Relaxed structures: P6/mmm YB2(11-20) on I-42d ZnSnP2(110)

2 cells of YB2(11-20) on 1 of ZnSnP2(110), with [1-10-1] along [1-11]; the film is strained by +3.1% and −1.2% in the plane and −0.3% along its normal. The learned potential PET-MAD placed the film on the substrate, for up to three pairs of terminations. DFT then relaxed up to 6 Å on each side of the interface, with the rest of the substrate held and the rest of the film rigid, and the same atoms of each slab alone.

The interface (28 B, 24 P, 12 Sn, 14 Y and 12 Zn atoms), relaxed in r2SCAN+rVV10:
90
Lattice="6.9057 0 0 -2.3148 6.5062 0 0 0 48" pbc="T T F"
P 1.235 3.892 7.091
P 5.887 0.788 7.155
Zn -0.829 3.083 7.749
Sn 1.399 6.217 7.715
Zn 2.241 3.29 9.187
P 4.525 3.985 9.242
Sn -2.284 6.495 9.302
P 2.356 0.92 9.413
P 1.199 4.122 11.202
Sn 5.744 3.244 11.318
Zn 1.151 6.502 11.328
P 5.72 0.732 11.401
P 2.25 0.742 13.214
Zn 0 0 13.301
Sn 2.296 3.253 13.301
P 4.646 4.138 13.388
P 5.803 0.884 15.205
Sn 3.453 0 15.292
Zn -1.157 3.253 15.292
P 1.093 3.995 15.379
P 4.546 3.995 17.195
Sn 0 0 17.282
Zn 2.296 3.253 17.282
P 2.351 0.884 17.369
P 1.193 4.138 19.186
Zn 3.453 0 19.273
Sn -1.157 3.253 19.273
P 5.703 0.742 19.36
P 2.25 0.742 21.177
Zn 0 0 21.264
Sn 2.296 3.253 21.264
P 4.646 4.138 21.351
P 5.803 0.884 23.168
Sn 3.453 0 23.255
Zn -1.157 3.253 23.255
P 1.093 3.995 23.342
P 4.536 3.987 25.146
Zn 2.312 3.23 25.2
P 2.366 0.882 25.344
Sn -2.301 6.495 25.254
P 1.155 4.105 27.044
Sn 5.725 3.237 27.236
Zn 1.182 6.42 27.186
P 5.715 0.732 27.361
P 2.414 0.809 29.126
P 4.487 4.379 29.19
Zn 0.102 0.434 29.327
Sn 2.088 3.378 29.298
Y 4.531 1.349 30.721
Y -0.189 4.613 30.792
B 1.768 0.817 31.122
B 0.29 1.792 31.104
B 4.011 4.007 31.178
B 2.556 4.982 31.192
B 2.557 0.176 32.546
B -0.534 2.384 32.554
Y 2.123 2.885 32.59
B 4.883 3.452 32.565
B 1.736 5.622 32.557
Y 4.431 6.178 32.557
B 1.767 0.729 34.198
Y 4.465 1.278 34.183
B 0.232 1.817 34.212
B 4.072 3.988 34.199
Y -0.146 4.536 34.195
B 2.536 5.07 34.217
B 2.546 0.193 35.829
B -0.531 2.365 35.828
Y 2.156 2.905 35.827
B 4.841 3.446 35.829
B 1.765 5.619 35.828
Y 4.451 6.158 35.827
B 1.77 0.741 37.438
B 0.244 1.817 37.441
B 4.065 3.994 37.438
B 2.54 5.07 37.441
Y 4.462 1.278 37.495
Y -0.148 4.531 37.495
B 2.577 0.168 39.136
B -0.561 2.382 39.131
Y 2.157 2.903 39.082
B 4.873 3.421 39.136
B 1.735 5.636 39.131
Y 4.453 6.156 39.082
B 1.685 0.804 40.493
B 0.333 1.757 40.491
B 3.981 4.057 40.493
B 2.629 5.01 40.491
Y 4.463 1.279 40.917
Y -0.147 4.532 40.917

The slab of I-42d ZnSnP2(110) alone (24 P, 12 Sn and 12 Zn atoms), relaxed in r2SCAN+rVV10:
48
Lattice="6.9057 0 0 -2.3148 6.5062 0 0 0 35.84" pbc="T T F"
P 1.235 3.892 6.733
P 5.887 0.788 6.797
Zn -0.829 3.083 7.391
Sn 1.399 6.217 7.358
Zn 2.241 3.29 8.829
P 4.525 3.985 8.884
Sn -2.284 6.495 8.944
P 2.356 0.92 9.055
P 1.199 4.122 10.844
P 5.72 0.732 11.043
Sn 5.744 3.244 10.96
Zn 1.151 6.502 10.97
Zn 0 0 12.943
P 2.25 0.742 12.856
Sn 2.296 3.253 12.943
P 4.646 4.138 13.03
P 5.803 0.884 14.847
Sn 3.453 0 14.934
Zn -1.157 3.253 14.934
P 1.093 3.995 15.021
P 4.546 3.995 16.837
Sn 0 0 16.924
Zn 2.296 3.253 16.924
P 2.351 0.884 17.012
P 1.193 4.138 18.828
Zn 3.453 0 18.915
Sn -1.157 3.253 18.915
P 5.703 0.742 19.002
P 2.25 0.742 20.819
Zn 0 0 20.906
Sn 2.296 3.253 20.906
P 4.646 4.138 20.993
P 5.803 0.884 22.81
Sn 3.453 0 22.897
Zn -1.157 3.253 22.897
P 1.093 3.995 22.984
P 4.563 3.981 24.803
Zn 2.309 3.253 24.871
Sn 4.59 6.495 24.876
P 2.356 0.875 24.999
P 1.196 4.188 26.791
Sn -1.131 3.242 26.902
Zn 3.405 0.056 27.006
P 5.692 0.729 26.957
Zn -1.973 6.324 28.43
Sn 2.569 2.951 28.463
P 4.734 4.044 29.045
P 2.395 0.63 29.114

The strained slab of P6/mmm YB2(11-20) alone (28 B and 14 Y atoms), relaxed in r2SCAN+rVV10:
42
Lattice="6.9057 0 0 -2.3148 6.5062 0 0 0 24" pbc="T T F"
Y 4.472 1.267 6.964
Y -0.139 4.52 6.964
B 1.679 0.801 7.365
B 0.358 1.733 7.364
B 3.975 4.054 7.365
B 2.654 4.987 7.364
B 2.585 0.162 8.707
B -0.548 2.373 8.707
B 4.881 3.415 8.707
B 1.747 5.626 8.707
Y 2.166 2.894 8.761
Y 4.462 6.147 8.761
Y 4.471 1.268 10.349
Y -0.139 4.521 10.349
B 1.776 0.733 10.398
B 0.26 1.803 10.398
B 4.072 3.986 10.398
B 2.555 5.056 10.398
B 2.557 0.182 12.001
B -0.52 2.354 11.999
Y 2.166 2.894 11.999
B 4.852 3.435 12.001
B 1.775 5.607 11.999
Y 4.462 6.147 11.999
B 1.781 0.729 13.61
B 0.255 1.806 13.613
B 4.076 3.982 13.61
B 2.551 5.059 13.613
Y 4.473 1.266 13.667
Y -0.138 4.52 13.667
B 2.588 0.156 15.308
B -0.55 2.371 15.303
Y 2.168 2.892 15.254
B 4.883 3.409 15.308
B 1.745 5.624 15.303
Y 4.463 6.145 15.254
B 1.696 0.793 16.665
B 0.344 1.745 16.663
B 3.991 4.046 16.665
B 2.639 4.998 16.663
Y 4.473 1.267 17.089
Y -0.137 4.521 17.089
